Relaxed structures from a DFT study of interstitial Al in Ni5Al3 (Cmmm)

They can include metastable forms and reference structures, such as a clean host or a free molecule. Learned potentials proposed many of the starting structures, and made any amorphous part.

A periodic cell (48 Al and 80 Ni atoms), relaxed in r2SCAN:
128
Lattice="-6.5772 7.4016 -7.4559 -6.5772 -7.4016 7.4559 6.5772 7.4016 7.4559" pbc="T T T"
Al -6.577 5.764 -5.592
Al -6.577 3.701 -3.728
Ni -3.289 3.701 -3.728
Ni -4.933 5.551 -3.728
Al -3.289 7.402 -3.728
Al -9.866 2.063 -1.864
Al -3.289 2.063 -1.864
Ni -8.052 3.701 -1.864
Ni -5.103 3.701 -1.864
Al -3.289 5.339 -1.864
Al -6.577 5.764 -1.864
Ni -4.763 7.402 -1.864
Ni -1.814 7.402 -1.864
Al -3.289 9.464 -1.864
Al -9.866 0 0
Ni -6.577 0 0
Al -3.289 0 0
Ni 0 0 0
Ni -8.222 1.85 0
Ni -4.933 1.85 0
Ni -1.644 1.85 0
Al -6.577 3.701 0
Ni -3.289 3.701 0
Al 0 3.701 0
Ni -4.933 5.551 0
Ni -1.644 5.551 0
Al -3.289 7.402 0
Ni 0 7.402 0
Ni -1.644 9.252 0
Al 0 11.102 0
Al -6.577 -1.638 1.864
Ni -11.34 0 1.864
Ni -8.391 0 1.864
Ni -4.763 0 1.864
Ni -1.814 0 1.864
Al -6.577 1.638 1.864
Al 0 1.638 1.864
Al -9.866 2.063 1.864
Al -3.289 2.063 1.864
Ni -8.052 3.701 1.864
Ni -5.103 3.701 1.864
Ni -1.475 3.701 1.864
Ni 1.475 3.701 1.864
Al -3.289 5.339 1.864
Al -6.577 5.764 1.864
Al 0 5.764 1.864
Ni -4.763 7.402 1.864
Ni -1.814 7.402 1.864
Al 0 9.039 1.864
Al -3.289 9.464 1.864
Ni -1.475 11.102 1.864
Ni 1.475 11.102 1.864
Al -6.577 -3.701 3.728
Ni -3.289 -3.701 3.728
Ni -8.222 -1.85 3.728
Ni -4.933 -1.85 3.728
Ni -1.644 -1.85 3.728
Ni -6.577 0 3.728
Al -3.289 0 3.728
Ni 0 0 3.728
Ni -8.222 1.85 3.728
Ni -4.933 1.85 3.728
Ni -1.644 1.85 3.728
Ni 1.644 1.85 3.728
Al -6.577 3.701 3.728
Ni -3.289 3.701 3.728
Al 0 3.701 3.728
Ni 3.289 3.701 3.728
Ni -4.933 5.551 3.728
Ni -1.644 5.551 3.728
Ni 1.644 5.551 3.728
Al -3.289 7.402 3.728
Ni 0 7.402 3.728
Al 3.289 7.402 3.728
Ni -1.644 9.252 3.728
Ni 1.644 9.252 3.728
Ni -8.052 -3.701 5.592
Ni -5.103 -3.701 5.592
Al -3.289 -2.063 5.592
Al -6.577 -1.638 5.592
Ni -4.763 0 5.592
Ni -1.814 0 5.592
Al -6.577 1.638 5.592
Al 0 1.638 5.592
Al -3.289 2.063 5.592
Ni -8.052 3.701 5.592
Ni -5.103 3.701 5.592
Ni -1.475 3.701 5.592
Ni 1.475 3.701 5.592
Al -3.289 5.339 5.592
Al 3.289 5.339 5.592
Al -6.577 5.764 5.592
Al 0 5.764 5.592
Ni -4.763 7.402 5.592
Ni -1.814 7.402 5.592
Ni 1.814 7.402 5.592
Ni 4.763 7.402 5.592
Al 0 9.039 5.592
Ni -4.933 -5.551 7.456
Ni -3.289 -3.701 7.456
Ni -4.933 -1.85 7.456
Ni -1.644 -1.85 7.456
Al -3.289 0 7.456
Ni 0 0 7.456
Ni -4.933 1.85 7.456
Ni -1.644 1.85 7.456
Ni 1.644 1.85 7.456
Ni -3.289 3.701 7.456
Al 0 3.701 7.456
Ni 3.289 3.701 7.456
Ni -4.933 5.551 7.456
Ni -1.644 5.551 7.456
Ni 1.644 5.551 7.456
Ni 4.933 5.551 7.456
Al -3.289 -2.063 9.32
Ni -4.763 0 9.32
Ni -1.814 0 9.32
Al 0 1.638 9.32
Al -3.289 2.063 9.32
Ni -1.475 3.701 9.32
Ni 1.475 3.701 9.32
Al -3.289 5.339 9.32
Al 3.289 5.339 9.32
Ni -1.644 -1.85 11.184
Ni 0 0 11.184
Ni -1.644 1.85 11.184
Ni 1.644 1.85 11.184
Al 0 1.638 13.048

A periodic cell (49 Al and 80 Ni atoms), relaxed in r2SCAN:
129
Lattice="-6.5772 7.4016 -7.4559 -6.5772 -7.4016 7.4559 6.5772 7.4016 7.4559" pbc="T T T"
Al -6.586 5.769 -5.6
Al -6.567 3.729 -3.741
Ni -4.923 5.566 -3.747
Ni -6.568 7.403 -3.74
Al -3.306 7.403 -3.722
Ni -4.924 9.24 -3.747
Al -9.839 2.042 -1.855
Al -3.306 2.058 -1.865
Ni -8.052 3.719 -1.876
Ni -5.113 3.758 -1.9
Al -6.58 5.79 -1.869
Ni -4.767 7.403 -1.856
Ni -1.815 7.403 -1.859
Al -3.312 5.354 -1.848
Al -3.312 9.452 -1.848
Ni -5.026 1.998 -0.164
Ni -13.15 0.001 0.002
Ni -11.504 1.836 0.006
Ni -1.623 1.846 -0.032
Ni -8.166 1.851 -0.033
Ni -9.854 3.7 0.001
Ni -3.282 3.725 -0.029
Al -6.615 3.769 -0.003
Ni -4.94 5.559 0.007
Ni -1.635 5.567 -0.008
Al -3.291 7.403 0.005
Ni -1.635 9.239 -0.008
Ni -3.282 11.081 -0.029
Ni -1.623 12.96 -0.032
Al -6.48 0.001 0.093
Al -3.407 0.001 0.071
Ni -1.371 3.811 1.847
Al 0.036 5.795 1.849
Al 0.036 9.011 1.849
Ni -1.371 10.995 1.847
Ni 1.473 11.116 1.85
Ni -4.818 -1.031 1.869
Ni -11.33 0.001 1.852
Ni -8.402 0.001 1.88
Ni -1.831 0.001 1.859
Ni -4.819 1.035 1.869
Al -0.008 1.636 1.856
Al -9.848 2.068 1.854
Al -3.022 2.264 1.858
Ni -5.105 3.648 1.873
Ni 1.473 3.69 1.85
Ni -8.098 3.808 1.877
Al -3.303 5.325 1.856
Al -6.565 5.783 1.878
Ni -4.753 7.403 1.868
Ni -1.813 7.403 1.853
Al -3.303 9.481 1.856
Al -6.862 -1.84 1.977
Al -6.863 1.843 1.976
Ni -1.631 -1.834 3.748
Ni -6.513 0.001 3.665
Al -3.41 0.002 3.653
Ni -1.631 1.837 3.748
Al 0.01 3.676 3.715
Ni 3.272 3.712 3.727
Ni 1.652 5.549 3.717
Ni -4.918 5.56 3.736
Ni -1.64 5.571 3.703
Al -3.281 7.403 3.723
Ni 0.013 7.403 3.71
Al 3.278 7.403 3.736
Ni -4.918 9.246 3.736
Ni -1.64 9.235 3.703
Ni 1.652 9.257 3.717
Ni 3.272 11.095 3.727
Ni -8.283 -1.857 3.804
Ni -8.283 1.86 3.804
Ni -3.257 3.736 3.757
Al -6.608 3.772 3.769
Ni -3.257 11.07 3.757
Ni -4.951 -2.003 3.893
Ni -4.95 2.006 3.893
Ni -1.85 0.001 5.545
Al -0.015 5.688 5.494
Al -0.015 9.118 5.494
Ni -5.078 -3.759 5.627
Ni -8.081 -3.71 5.607
Al -3.275 -2.06 5.604
Al -6.591 -1.639 5.591
Ni -4.766 0.002 5.594
Al -6.592 1.642 5.591
Al -0.003 1.614 5.587
Al -3.274 2.063 5.604
Ni 1.465 3.647 5.556
Ni -8.081 3.712 5.607
Ni -1.475 3.685 5.58
Ni -5.078 3.762 5.627
Al 3.271 5.347 5.591
Al -3.262 5.363 5.601
Al -6.577 5.792 5.592
Ni -4.748 7.403 5.594
Ni -1.762 7.403 5.575
Ni 1.77 7.403 5.577
Ni 4.715 7.403 5.639
Ni 1.551 5.406 7.292
Al -6.562 -3.706 7.433
Ni -4.929 -1.856 7.435
Ni -6.566 0.001 7.439
Al -3.293 0.001 7.44
Ni -4.929 1.859 7.435
Al -6.562 3.709 7.433
Ni -1.588 5.553 7.423
Al -3.266 7.403 7.45
Ni -1.66 -1.818 7.455
Ni -0.008 0.001 7.457
Ni -1.66 1.821 7.455
Ni 1.637 1.845 7.463
Al -0.038 3.635 7.453
Ni -3.277 3.705 7.457
Ni -4.927 5.569 7.462
Al -3.327 -2.039 9.311
Ni -4.742 0.002 9.308
Ni -1.829 0.001 9.321
Al 0.013 1.622 9.334
Al -3.327 2.042 9.311
Ni -1.52 3.597 9.333
Ni 1.472 3.757 9.329
Al 3.554 5.141 9.314
Al -3.271 5.337 9.309
Ni -1.675 -1.821 11.197
Ni -0.007 0.001 11.192
Ni -1.675 1.824 11.197
Al -0.031 3.632 11.225
Al 0 1.612 13.048

A periodic cell (49 Al and 80 Ni atoms), relaxed in r2SCAN:
129
Lattice="-6.5772 7.4016 -7.4559 -6.5772 -7.4016 7.4559 6.5772 7.4016 7.4559" pbc="T T T"
Al -6.58 5.775 -5.611
Ni -4.926 5.586 -3.782
Ni -6.573 7.398 -3.737
Al -3.302 7.385 -3.715
Ni -4.913 9.242 -3.737
Al -3.03 2.105 -1.995
Ni -5.113 3.875 -2.019
Al -9.84 2.057 -1.864
Ni -8.059 3.748 -1.857
Al -6.593 5.781 -1.878
Ni -4.765 7.383 -1.864
Al -3.271 5.337 -1.849
Ni -1.822 7.396 -1.839
Al -3.339 9.464 -1.819
Ni -4.989 1.857 -1.035
Al -6.499 0.084 -0.002
Al -3.43 0.096 -0.001
Ni -11.496 1.843 -0.001
Ni -1.615 1.849 -0.001
Ni -8.168 1.854 -0.001
Al -6.464 3.649 -0.002
Ni -3.371 3.62 -0.002
Ni -9.856 3.7 -0.002
Ni -8.203 5.538 -0.001
Ni -1.652 5.533 -0.001
Ni -4.935 5.561 -0.001
Ni -6.577 7.394 -0.001
Al -3.298 7.392 -0.001
Ni -1.65 9.256 -0.001
Al -0.005 11.114 -0.002
Ni -4.989 1.857 1.032
Ni -11.325 0.006 1.848
Ni -1.819 -0.013 1.832
Ni -1.414 3.75 1.85
Al -3.271 5.337 1.846
Al 0.016 5.766 1.839
Ni -1.822 7.396 1.836
Al -3.339 9.464 1.816
Ni -1.514 11.117 1.819
Ni -8.415 -0.054 1.884
Al 0.006 1.629 1.862
Al -9.84 2.057 1.861
Ni -8.059 3.748 1.854
Ni 1.494 3.683 1.851
Al -6.593 5.781 1.875
Ni -4.765 7.383 1.861
Al 0.012 9.05 1.861
Ni 1.474 11.108 1.859
Al -6.613 -1.73 1.958
Ni -4.831 -0.165 2.017
Al -3.03 2.105 1.992
Ni -5.113 3.875 2.016
Al -6.875 1.686 2.121
Ni -1.75 9.255 3.594
Ni -3.299 -3.69 3.718
Ni -1.667 -1.836 3.708
Al -3.255 0.001 3.746
Ni -4.931 1.856 3.669
Al 0.02 3.678 3.71
Ni 3.278 3.711 3.735
Ni -1.656 5.542 3.698
Ni 1.651 5.519 3.671
Ni -6.573 7.398 3.734
Al -3.302 7.385 3.712
Ni -0.026 7.378 3.667
Ni -4.914 9.242 3.734
Al -0.058 11.144 3.667
Ni -8.233 -1.859 3.755
Ni -4.926 -1.883 3.782
Ni -6.604 -0.023 3.786
Ni -1.591 1.845 3.794
Al -6.636 3.743 3.786
Ni -3.277 3.724 3.758
Ni -4.926 5.586 3.779
Ni 1.646 9.257 3.784
Ni -8.328 1.854 3.859
Al -0.298 9.087 5.331
Ni 1.746 7.236 5.436
Al -0.036 5.671 5.495
Ni -7.991 -3.651 5.603
Ni -5.083 -3.718 5.602
Al -3.287 -2.054 5.602
Al -6.561 -1.636 5.614
Ni -4.756 0.009 5.589
Ni -1.81 0.003 5.609
Al -6.565 1.648 5.592
Al 0.028 1.622 5.601
Al -3.307 2.063 5.586
Ni -8.091 3.716 5.634
Ni -5.103 3.706 5.594
Ni -1.468 3.676 5.59
Ni 1.462 3.697 5.587
Al -3.275 5.333 5.614
Al 3.263 5.348 5.608
Al -6.58 5.775 5.608
Ni -1.837 7.347 5.569
Ni -4.747 7.408 5.605
Ni 4.758 7.389 5.621
Al -6.541 -3.709 7.454
Ni -4.917 -1.846 7.454
Ni -6.577 0.005 7.454
Al -3.291 0.002 7.454
Ni -1.65 1.841 7.454
Ni 1.631 1.838 7.454
Ni -4.933 1.861 7.454
Ni -3.271 3.704 7.454
Al -0.007 3.667 7.454
Ni 3.254 3.72 7.454
Ni -4.934 5.547 7.454
Ni 1.538 5.544 7.454
Ni -1.546 5.558 7.454
Ni 4.899 5.586 7.454
Ni -6.564 7.399 7.454
Al -3.274 7.398 7.454
Al -3.287 -2.054 9.306
Ni -4.756 0.009 9.32
Ni -1.81 0.003 9.3
Al 0.028 1.622 9.307
Al -3.307 2.063 9.323
Ni -1.468 3.676 9.319
Ni 1.462 3.697 9.322
Al -3.275 5.333 9.295
Al 3.263 5.348 9.301
Ni -1.591 1.845 11.115
Ni -1.666 -1.836 11.2
Al -3.255 0.001 11.163
Ni -3.277 3.724 11.151
Al 0.02 3.678 11.199
Al 0.006 1.629 13.046

A periodic cell (49 Al and 80 Ni atoms), relaxed in r2SCAN:
129
Lattice="-6.5772 7.4016 -7.4559 -6.5772 -7.4016 7.4559 6.5772 7.4016 7.4559" pbc="T T T"
Al -6.63 5.805 -5.621
Al -6.579 3.755 -3.758
Ni -4.913 5.578 -3.74
Ni -4.913 9.227 -3.74
Al -9.787 2.075 -1.888
Al -3.351 2.083 -1.897
Ni -8.016 3.731 -1.874
Ni -5.125 3.735 -1.887
Al -3.291 5.347 -1.867
Al -6.574 5.786 -1.883
Ni -4.757 7.402 -1.875
Al -3.291 9.458 -1.867
Ni -1.767 7.402 -1.811
Al -12.079 0 -0.001
Al -9.614 0.001 0
Ni -6.577 0.001 0
Al -3.38 0.001 0
Ni -0.954 0.001 0
Ni -8.16 1.898 0
Ni -4.952 1.87 0
Ni -1.82 2.042 -0.001
Al -6.554 3.741 0
Al -0.012 3.693 0
Ni -9.765 3.766 0
Ni -3.382 3.776 0
Ni -1.646 5.543 0
Ni -8.188 5.587 0
Ni -4.958 5.598 0
Al -3.293 7.402 0
Ni -4.958 9.207 0
Ni -1.646 9.262 0
Al -0.011 11.112 0
Al -0.052 1.598 1.835
Al 0.005 5.734 1.844
Ni -1.767 7.402 1.81
Al 0.005 9.071 1.844
Al -6.562 -1.662 1.88
Ni -8.33 0.001 1.92
Ni -4.79 0.001 1.881
Al -6.562 1.664 1.88
Al -9.787 2.075 1.887
Al -3.351 2.083 1.896
Ni -8.016 3.731 1.873
Ni -5.125 3.735 1.886
Ni -1.499 3.699 1.863
Ni 1.49 3.678 1.856
Al -3.291 5.347 1.866
Al -6.574 5.786 1.882
Ni -4.757 7.402 1.874
Al -3.291 9.458 1.866
Ni -1.499 11.106 1.863
Ni 1.49 11.127 1.856
Ni -11.175 0.001 2.009
Ni -1.986 0.001 2.029
Al -3.169 7.402 3.649
Ni -9.866 -3.69 3.721
Ni -1.676 -1.835 3.739
Ni -0.006 0.001 3.711
Ni -1.676 1.836 3.739
Al -0.002 3.648 3.698
Ni -9.866 3.692 3.721
Ni -3.288 3.711 3.734
Ni -1.598 5.528 3.701
Ni 1.611 5.517 3.697
Ni -4.913 5.578 3.739
Ni 0.018 7.402 3.696
Al 3.164 7.402 3.652
Ni -4.913 9.227 3.739
Ni -1.598 9.277 3.701
Ni 1.611 9.288 3.697
Ni -3.289 11.094 3.734
Ni -8.176 -1.873 3.754
Ni -4.966 -1.885 3.759
Al -9.747 0.001 3.806
Ni -6.56 0.001 3.759
Al -3.413 0.001 3.804
Ni -8.176 1.875 3.754
Ni -4.966 1.886 3.759
Al -6.579 3.755 3.757
Ni -4.597 7.402 5.446
Ni 4.591 7.402 5.426
Ni -1.753 7.402 5.535
Ni -8.076 -3.703 5.592
Ni -5.087 -3.723 5.599
Al -3.29 -2.064 5.597
Al -6.573 -1.668 5.611
Ni -1.818 0.001 5.58
Al 0.003 1.617 5.573
Al -6.573 1.669 5.611
Al -3.29 2.066 5.597
Ni -8.076 3.705 5.592
Ni -5.087 3.725 5.599
Ni -1.439 3.672 5.582
Ni 1.452 3.668 5.569
Al -3.21 5.328 5.568
Al 3.226 5.321 5.559
Al 0.015 5.739 5.575
Al -6.63 5.805 5.62
Ni 1.787 7.402 5.574
Al 0.015 9.066 5.575
Ni -4.799 0.001 5.651
Ni -4.773 -5.363 7.456
Ni -4.929 -1.865 7.456
Ni -6.573 0.001 7.455
Al -3.272 0.001 7.455
Ni -0.001 0.001 7.456
Ni -1.611 1.816 7.456
Ni -4.929 1.867 7.456
Ni -3.188 3.637 7.456
Ni 3.195 3.628 7.456
Al 0.024 3.663 7.455
Ni -4.772 5.364 7.455
Ni 4.757 5.362 7.455
Ni -1.583 5.505 7.456
Ni 1.625 5.533 7.456
Al -3.29 -2.064 9.314
Ni -4.799 0.001 9.26
Ni -1.818 0.001 9.331
Al 0.003 1.617 9.338
Al -3.29 2.066 9.314
Ni -1.439 3.672 9.329
Ni 1.452 3.668 9.342
Al -3.21 5.328 9.343
Al 3.226 5.321 9.352
Ni -1.676 -1.835 11.172
Ni -0.006 0.001 11.2
Ni -1.676 1.836 11.172
Al -0.002 3.648 11.213
Al -0.053 1.598 13.076

A periodic cell (49 Al and 80 Ni atoms), relaxed in r2SCAN:
129
Lattice="-6.5772 7.4016 -7.4559 -6.5772 -7.4016 7.4559 6.5772 7.4016 7.4559" pbc="T T T"
Al -6.577 5.758 -5.61
Ni -8.215 5.542 -3.741
Ni -4.94 5.542 -3.741
Al -3.375 7.402 -3.725
Al -9.829 2.055 -1.853
Al -3.325 2.055 -1.853
Ni -8.02 3.701 -1.862
Ni -5.135 3.701 -1.862
Al -6.577 5.759 -1.867
Al -3.349 5.328 -1.827
Ni -4.793 7.402 -1.847
Al -3.349 9.476 -1.827
Ni -1.97 7.401 -1.674
Al -6.577 0 0.018
Ni -8.146 1.854 -0.001
Ni -5.009 1.854 -0.001
Ni -1.621 1.865 -0.022
Ni -9.845 3.695 0
Al -6.577 3.695 0.029
Ni -3.309 3.695 0
Ni -8.182 5.538 0.025
Ni -4.973 5.538 0.025
Ni -1.661 5.557 0.001
Ni -1.661 9.246 0.001
Ni -1.621 12.939 -0.022
Al -3.409 7.402 0.076
Ni -8.501 0.001 1.705
Ni -4.654 0 1.705
Ni -11.351 0 1.833
Ni -1.804 0 1.833
Al 0 1.644 1.846
Al -9.894 2.073 1.825
Al -3.261 2.073 1.826
Ni -1.462 3.711 1.838
Ni 1.462 3.711 1.837
Al 0 5.769 1.836
Ni -1.814 7.402 1.842
Al 0 9.034 1.835
Ni -1.462 11.092 1.838
Ni 1.462 11.092 1.838
Ni -8.058 3.712 1.878
Ni -5.097 3.712 1.878
Al -3.291 5.34 1.857
Al -6.577 5.751 1.897
Ni -4.797 7.402 1.923
Al -3.291 9.464 1.857
Al -6.578 -1.658 2.051
Al -6.577 1.659 2.051
Al -3.202 0 3.731
Ni 0 0 3.717
Ni -1.638 1.86 3.715
Ni 1.638 1.86 3.715
Ni -8.388 2.062 3.75
Al 0 3.695 3.699
Ni -3.196 3.772 3.729
Ni 3.196 3.773 3.729
Ni -4.912 5.552 3.744
Ni -1.621 5.582 3.7
Ni 1.621 5.582 3.7
Al -3.266 7.402 3.727
Ni 0 7.402 3.7
Al 3.266 7.402 3.727
Ni -1.621 9.221 3.7
Ni 1.621 9.221 3.7
Ni -4.912 9.251 3.744
Ni -3.196 11.031 3.729
Ni 3.196 11.031 3.729
Al 0 11.109 3.699
Al -6.577 -3.732 3.762
Ni -8.388 -2.061 3.75
Ni -4.767 -2.062 3.75
Ni -7.58 0.001 3.756
Ni -5.575 0 3.756
Ni -4.767 2.061 3.751
Al -6.577 3.732 3.762
Al -6.577 -1.585 5.532
Al -6.577 1.585 5.532
Al 0 5.69 5.504
Al 0 9.114 5.504
Ni -8.089 -3.713 5.606
Ni -5.066 -3.712 5.606
Al -3.228 -2.074 5.629
Ni -1.784 0 5.609
Al 0 1.643 5.589
Al -3.228 2.074 5.629
Ni -8.089 3.713 5.605
Ni -5.066 3.713 5.606
Ni -1.443 3.701 5.594
Ni 1.443 3.701 5.594
Al -3.252 5.347 5.603
Al 3.252 5.347 5.603
Al -6.577 5.754 5.587
Ni -4.777 7.402 5.555
Ni -1.761 7.402 5.582
Ni 1.761 7.402 5.582
Ni 4.777 7.402 5.555
Ni -4.607 0.001 5.782
Ni -4.956 -5.537 7.434
Al -6.577 -3.663 7.424
Ni -6.577 0 7.435
Al -6.577 3.664 7.424
Ni -4.956 5.537 7.434
Al -3.352 7.402 7.385
Al 3.352 7.402 7.385
Ni -4.917 -1.844 7.457
Al -3.169 0 7.532
Ni 0 0 7.481
Ni -4.917 1.845 7.457
Ni -1.605 1.864 7.481
Ni 1.605 1.864 7.48
Ni -3.268 3.707 7.456
Al 0 3.707 7.485
Ni 3.268 3.707 7.456
Ni -1.569 5.548 7.455
Ni 1.569 5.548 7.455
Al -3.287 -2.062 9.313
Ni -4.763 0 9.297
Al -3.287 2.062 9.313
Ni -1.481 3.69 9.334
Ni 1.48 3.69 9.333
Al -3.317 5.329 9.281
Al 3.317 5.329 9.281
Ni -1.78 0 9.379
Al 0 1.651 9.352
Ni -1.666 -1.849 11.2
Ni 0 0 11.199
Ni -1.666 1.85 11.2
Al 0 1.648 13.043
Ni 0 0 14.892

A periodic cell (49 Al and 80 Ni atoms), relaxed in r2SCAN:
129
Lattice="-6.5772 7.4016 -7.4559 -6.5772 -7.4016 7.4559 6.5772 7.4016 7.4559" pbc="T T T"
Al -6.589 5.758 -5.593
Al -6.567 3.688 -3.706
Ni -8.19 5.557 -3.691
Ni -4.946 5.555 -3.731
Ni -6.567 7.407 -3.723
Al -3.344 7.414 -3.71
Al -9.863 2.044 -1.867
Al -3.265 2.063 -1.877
Ni -8.047 3.687 -1.857
Ni -5.105 3.73 -1.887
Al -6.572 5.768 -1.851
Ni -1.824 7.395 -1.864
Al -3.286 9.446 -1.863
Al -3.337 5.354 -1.834
Ni -4.78 7.413 -1.84
Ni -4.943 1.974 -0.163
Ni -13.144 0.005 -0.007
Al -3.332 0.022 0.047
Ni -8.247 1.836 -0.022
Ni -1.584 1.866 -0.049
Ni -9.865 3.698 -0.001
Al -6.597 3.717 -0.001
Ni -3.258 3.732 -0.03
Ni -4.944 5.548 0.019
Ni -1.63 5.583 -0.017
Al -3.296 7.409 0.01
Ni -1.616 9.213 -0.007
Ni -3.229 11.056 -0.035
Ni -1.612 12.958 -0.039
Ni -6.526 -0.063 0.14
Al -7.184 -1.829 1.863
Al -5.023 -1.013 1.863
Ni -11.358 0.002 1.863
Ni -8.524 0.048 1.863
Ni -1.804 0.017 1.863
Ni -4.651 1.032 1.863
Al -6.786 1.714 1.863
Al 0.001 1.662 1.863
Al -9.9 2.085 1.863
Al -2.928 2.304 1.863
Ni -5.075 3.629 1.863
Ni -8.081 3.736 1.863
Ni 1.459 3.718 1.863
Ni -1.325 3.857 1.863
Al -3.286 5.327 1.863
Al -6.568 5.762 1.863
Al 0.046 5.819 1.863
Ni -4.759 7.407 1.863
Ni -1.811 7.4 1.863
Al 0.051 8.979 1.863
Al -3.293 9.487 1.863
Ni -1.341 10.963 1.863
Ni 1.445 11.091 1.863
Ni -6.526 -0.064 3.586
Al -6.61 -3.698 3.725
Al -3.332 0.023 3.679
Ni -8.247 1.836 3.748
Ni 1.627 1.855 3.728
Ni -9.865 3.698 3.727
Al -6.597 3.717 3.727
Ni -4.944 5.548 3.707
Ni -1.63 5.583 3.743
Ni 1.663 5.551 3.749
Al -3.296 7.409 3.716
Ni 0.022 7.39 3.747
Al 3.298 7.397 3.74
Ni -1.616 9.213 3.733
Ni 3.257 11.083 3.73
Ni -8.336 -1.847 3.828
Ni -1.584 1.866 3.775
Ni -3.258 3.732 3.756
Al 0.023 3.726 3.757
Ni 1.639 9.237 3.758
Ni -3.229 11.056 3.761
Ni -4.857 -1.984 3.874
Ni -4.943 1.974 3.888
Ni -8.065 -3.683 5.591
Ni -5.083 -3.738 5.605
Al -3.242 -2.062 5.617
Al -6.571 -1.624 5.564
Ni -4.747 -0.002 5.585
Ni -1.815 0.007 5.569
Al -6.596 1.606 5.566
Al 0.004 1.646 5.615
Al -3.265 2.063 5.603
Ni -8.047 3.687 5.583
Ni -5.105 3.729 5.613
Ni -1.487 3.718 5.591
Ni 1.494 3.663 5.577
Al 3.335 5.339 5.565
Al -3.337 5.354 5.56
Al -6.572 5.768 5.577
Al 0.006 5.778 5.617
Ni -4.78 7.413 5.566
Ni -1.824 7.395 5.59
Ni 1.83 7.4 5.597
Ni 4.762 7.409 5.613
Al -0.019 9.008 5.616
Ni 1.72 5.418 7.308
Al -6.554 -3.675 7.425
Ni -4.914 -1.85 7.433
Ni -6.556 -0.011 7.435
Al -3.279 -0.004 7.442
Ni -4.938 1.835 7.424
Al -6.567 3.687 7.432
Ni -1.758 5.554 7.353
Al -3.344 7.414 7.436
Ni -4.95 -5.546 7.454
Ni -1.638 -1.841 7.464
Ni -0.002 0.007 7.463
Ni -1.656 1.835 7.457
Ni 1.641 1.876 7.47
Ni -3.32 3.682 7.452
Al -0.033 3.703 7.457
Ni -4.947 5.555 7.457
Al -3.301 -2.058 9.319
Ni -4.725 -0.02 9.319
Ni -1.82 0.005 9.319
Al 0.021 1.64 9.319
Al -3.369 2.018 9.319
Ni -1.573 3.542 9.319
Ni 1.483 3.819 9.319
Al 3.612 5.13 9.319
Al -3.341 5.327 9.319
Ni -1.638 -1.841 11.174
Ni -0.002 0.007 11.175
Ni -1.656 1.835 11.181
Ni 1.641 1.876 11.167
Al 0.004 1.646 13.023

A periodic cell (49 Al and 80 Ni atoms), relaxed in r2SCAN:
129
Lattice="-6.5772 7.4016 -7.4559 -6.5772 -7.4016 7.4559 6.5772 7.4016 7.4559" pbc="T T T"
Al -6.577 5.745 -5.595
Ni -4.945 5.565 -3.764
Ni -6.57 7.394 -3.722
Al -3.314 7.379 -3.715
Al -2.843 2.107 -2.062
Ni -5.136 3.854 -1.978
Al -9.882 2.061 -1.88
Al -3.265 5.324 -1.859
Al -6.6 5.772 -1.859
Ni -4.768 7.378 -1.864
Ni -1.821 7.392 -1.855
Ni -8.071 3.737 -1.843
Al -3.319 9.464 -1.84
Al -4.932 1.85 -1.014
Ni -6.519 0.129 -0.05
Al -3.337 0.052 0.038
Ni -8.294 1.849 0
Ni -1.571 1.852 0
Al -6.528 3.649 0.038
Ni -3.345 3.571 -0.049
Ni -8.221 5.541 0.004
Ni -4.924 5.542 -0.001
Ni -1.647 5.54 -0.008
Ni -6.568 7.39 -0.007
Al -3.295 7.386 -0.01
Ni 0.003 7.409 0.003
Ni -1.651 9.242 0
Al 0.001 11.087 0.005
Ni -4.932 1.851 1.061
Al -6.616 -1.626 1.84
Al -3.249 5.327 1.84
Ni -4.767 7.366 1.844
Ni -1.825 7.391 1.839
Al -3.352 9.463 1.808
Ni -1.498 11.091 1.829
Ni -8.478 -0.066 1.861
Ni -11.352 -0.002 1.865
Ni -1.774 -0.016 1.86
Al 0.018 1.649 1.874
Al -9.883 2.052 1.874
Ni -8.091 3.717 1.86
Ni 1.488 3.703 1.865
Ni -1.387 3.767 1.861
Al -6.599 5.764 1.861
Al 0.021 5.783 1.852
Al 0.013 9.032 1.879
Ni 1.46 11.08 1.887
Ni -4.775 -0.178 2.001
Al -6.886 1.591 1.995
Al -2.979 2.11 1.995
Ni -5.09 3.879 2.001
Ni -1.775 9.241 3.585
Al -6.539 -3.673 3.7
Ni -3.299 -3.687 3.717
Ni -8.218 -1.847 3.724
Ni -1.647 -1.847 3.728
Al -3.236 0.009 3.746
Ni -4.932 1.85 3.664
Ni 1.645 1.85 3.735
Al -6.629 3.692 3.746
Al 0.027 3.723 3.74
Ni 3.282 3.709 3.734
Ni -8.218 5.548 3.728
Ni -1.647 5.548 3.724
Ni 1.658 5.537 3.692
Ni -6.566 7.388 3.717
Al -3.326 7.374 3.7
Ni -0.019 7.378 3.697
Al -0.07 11.094 3.702
Ni -4.922 -1.868 3.761
Ni -6.594 -0.021 3.754
Ni -8.304 1.84 3.81
Ni -1.561 1.861 3.811
Ni -3.271 3.722 3.753
Ni -4.942 5.569 3.761
Ni 1.645 9.252 3.859
Al -0.445 8.996 5.394
Ni 1.848 7.249 5.478
Ni -5.097 -3.7 5.588
Ni -7.93 -3.598 5.585
Al -3.294 -2.049 5.596
Al -6.54 -1.606 5.603
Ni -4.741 0.022 5.583
Ni -1.805 0.009 5.619
Al -6.569 1.629 5.583
Al 0.032 1.639 5.616
Al -3.295 2.072 5.583
Ni -8.059 3.692 5.619
Ni -5.123 3.679 5.583
Ni -1.467 3.71 5.601
Ni 1.481 3.725 5.592
Al -3.325 5.306 5.602
Al 3.313 5.33 5.596
Al -6.571 5.75 5.596
Al -0.022 5.778 5.597
Ni -1.935 7.299 5.585
Ni -4.767 7.401 5.588
Ni 4.784 7.365 5.613
Ni 1.645 1.85 7.434
Al 0.008 3.717 7.445
Ni 3.28 3.713 7.449
Ni -1.64 5.563 7.448
Ni -4.932 -5.551 7.451
Al -6.525 -3.687 7.458
Ni -3.307 -3.69 7.456
Ni -4.91 -1.825 7.461
Al -3.288 0.016 7.46
Ni -4.932 1.851 7.462
Ni -1.636 1.86 7.456
Ni -3.29 3.694 7.458
Ni -4.954 5.526 7.461
Ni 1.637 5.561 7.455
Ni 4.934 5.561 7.46
Ni -6.558 7.391 7.456
Al -3.339 7.388 7.458
Al -3.287 -2.044 9.317
Ni -4.747 0.022 9.343
Ni -1.79 0.012 9.285
Al 0.065 1.639 9.264
Al -3.3 2.071 9.335
Ni -1.463 3.711 9.295
Ni 1.48 3.736 9.3
Al -3.308 5.32 9.308
Al 3.311 5.339 9.317
Ni -1.512 1.861 11.041
Al -3.218 0.008 11.158
Ni 1.645 1.851 11.167
Ni -3.269 3.724 11.153
Al 0.018 1.64 13.031
